Relaxed structures: I41md NbAs(001) on Pm-3m LaCd(100)

5 cells of NbAs(001) on 4 of LaCd(100), with [120] along [010]; the film is strained by +1.1% and +1.1% in the plane and −1.0% along its normal. The learned potential PET-MAD placed the film on the substrate, for up to three pairs of terminations. DFT then relaxed up to 6 Å on each side of the interface, with the rest of the substrate held and the rest of the film rigid, and the same atoms of each slab alone.

The interface (20 As, 12 Cd, 12 La and 20 Nb atoms), relaxed in r2SCAN+rVV10:
64
Lattice="7.8105 0 0 0 7.8105 0 0 0 33.6" pbc="T T F"
La 0.001 3.9 6.513
La 3.906 3.9 6.513
La 0.001 7.806 6.513
La 3.906 7.806 6.513
Cd 1.954 1.95 8.264
Cd 5.86 1.95 8.264
Cd 1.954 5.855 8.264
Cd 5.86 5.855 8.264
La 3.904 0.002 10.283
La 7.809 0.002 10.283
La 3.904 3.907 10.283
La 7.809 3.907 10.283
Cd 5.579 1.577 12.495
Cd 6.144 6.239 12.498
Cd 2.351 1.421 12.612
Cd 1.563 6.395 12.609
La 0.19 3.587 13.452
La 3.724 4.23 13.453
La 7.727 0.412 15.093
La 4.001 7.404 15.095
Cd 5.52 2.584 15.334
Cd 6.205 5.229 15.338
Cd 2.499 2.356 15.699
Cd 1.416 5.461 15.699
Nb 0.366 3.182 17.561
Nb 3.553 4.638 17.56
Nb 1.959 0.005 17.682
Nb 5.002 1.53 17.765
Nb 6.727 6.29 17.766
As 7.43 0.85 18.453
As 5.865 3.91 18.508
As 4.3 6.971 18.453
As 2.677 2.375 18.574
As 1.242 5.445 18.574
Nb 3.522 0.764 20.48
Nb 6.647 2.352 20.478
Nb 1.961 3.911 20.525
Nb 5.084 5.469 20.478
Nb 0.4 7.057 20.48
As 5.866 0.005 21.419
As 1.177 1.564 21.436
As 4.308 3.115 21.433
As 7.423 4.706 21.433
As 2.744 6.257 21.436
Nb 7.428 0.787 23.376
Nb 2.741 2.349 23.376
Nb 5.866 3.911 23.376
Nb 1.179 5.473 23.376
Nb 4.303 7.035 23.376
As 1.96 0.004 24.331
As 5.085 1.566 24.331
As 0.398 3.128 24.331
As 3.522 4.69 24.331
As 6.647 6.252 24.331
Nb 5.864 0.003 26.326
Nb 1.178 1.566 26.326
Nb 4.302 3.128 26.326
Nb 7.426 4.69 26.326
Nb 2.74 6.252 26.326
As 3.519 0.782 27.237
As 6.644 2.344 27.237
As 1.957 3.907 27.237
As 5.081 5.469 27.237
As 0.395 7.031 27.237

The strained slab of I41md NbAs(001) alone (20 As and 20 Nb atoms), relaxed in r2SCAN+rVV10:
40
Lattice="7.8105 0 0 0 7.8105 0 0 0 22.4" pbc="T T F"
Nb 1.961 0.004 6.501
Nb 5.085 1.566 6.501
Nb 0.399 3.128 6.501
Nb 3.523 4.69 6.501
Nb 6.648 6.252 6.501
As 7.429 0.785 6.95
As 2.742 2.347 6.95
As 5.867 3.909 6.95
As 1.18 5.471 6.95
As 4.304 7.033 6.95
Nb 3.53 0.788 9.016
Nb 6.655 2.35 9.016
Nb 1.968 3.913 9.016
Nb 5.093 5.475 9.016
Nb 0.406 7.037 9.016
As 5.873 0.007 9.993
As 1.187 1.569 9.993
As 4.311 3.131 9.993
As 7.435 4.693 9.993
As 2.749 6.255 9.993
Nb 7.435 0.789 11.952
Nb 2.749 2.351 11.952
Nb 5.873 3.913 11.952
Nb 1.187 5.475 11.952
Nb 4.311 7.037 11.952
As 1.968 0.006 12.907
As 5.092 1.568 12.907
As 0.406 3.13 12.907
As 3.53 4.692 12.907
As 6.654 6.254 12.907
Nb 5.872 0.005 14.902
Nb 1.185 1.568 14.902
Nb 4.31 3.13 14.902
Nb 7.434 4.692 14.902
Nb 2.748 6.254 14.902
As 3.527 0.784 15.813
As 6.651 2.346 15.813
As 1.965 3.909 15.813
As 5.089 5.471 15.813
As 0.403 7.033 15.813

The interface (20 As, 12 Cd, 12 La and 20 Nb atoms), relaxed in r2SCAN+rVV10:
64
Lattice="7.8105 0 0 0 7.8105 0 0 0 35.84" pbc="T T F"
Cd 1.957 1.944 7.125
Cd 5.863 1.944 7.125
Cd 1.957 5.85 7.125
Cd 5.863 5.85 7.125
La 0.003 3.897 8.945
La 3.908 3.897 8.945
La 0.003 7.803 8.945
La 3.908 7.803 8.945
Cd 1.96 1.954 10.903
Cd 5.865 1.954 10.903
Cd 1.96 5.859 10.903
Cd 5.865 5.859 10.903
La 7.786 0.002 12.925
La 3.953 3.92 12.938
La 0.012 3.95 12.953
La 3.921 7.771 12.953
Cd 1.972 1.954 14.751
Cd 5.867 1.956 14.757
Cd 1.958 5.875 14.756
Cd 5.887 5.869 14.994
La 7.591 0.182 16.905
La 4.171 3.756 16.902
La 0.255 4.067 16.903
La 3.7 7.669 16.9
Nb 5.888 5.884 19.116
Nb 4.334 1.147 19.168
Nb 7.445 2.803 19.165
Nb 2.789 4.306 19.188
Nb 1.176 7.455 19.19
As 6.646 0.412 19.956
As 1.984 1.975 19.96
As 5.131 3.541 19.953
As 0.421 5.121 19.953
As 3.543 6.641 19.954
Nb 2.757 0.41 21.928
Nb 5.888 1.978 21.931
Nb 1.211 3.543 21.927
Nb 4.331 5.09 21.929
Nb 7.447 6.673 21.93
As 0.423 1.198 22.886
As 3.545 2.756 22.886
As 6.674 4.325 22.881
As 1.984 5.881 22.885
As 5.104 7.439 22.881
Nb 6.67 0.415 24.828
Nb 1.984 1.977 24.828
Nb 5.108 3.539 24.828
Nb 0.422 5.101 24.828
Nb 3.546 6.663 24.828
As 4.327 1.194 25.784
As 7.451 2.756 25.784
As 2.765 4.319 25.784
As 5.889 5.881 25.784
As 1.203 7.443 25.784
Nb 0.42 1.194 27.779
Nb 3.545 2.756 27.779
Nb 6.669 4.318 27.779
Nb 1.982 5.88 27.779
Nb 5.107 7.442 27.779
As 2.762 0.411 28.689
As 5.886 1.973 28.689
As 1.2 3.535 28.689
As 4.324 5.097 28.689
As 7.448 6.659 28.689
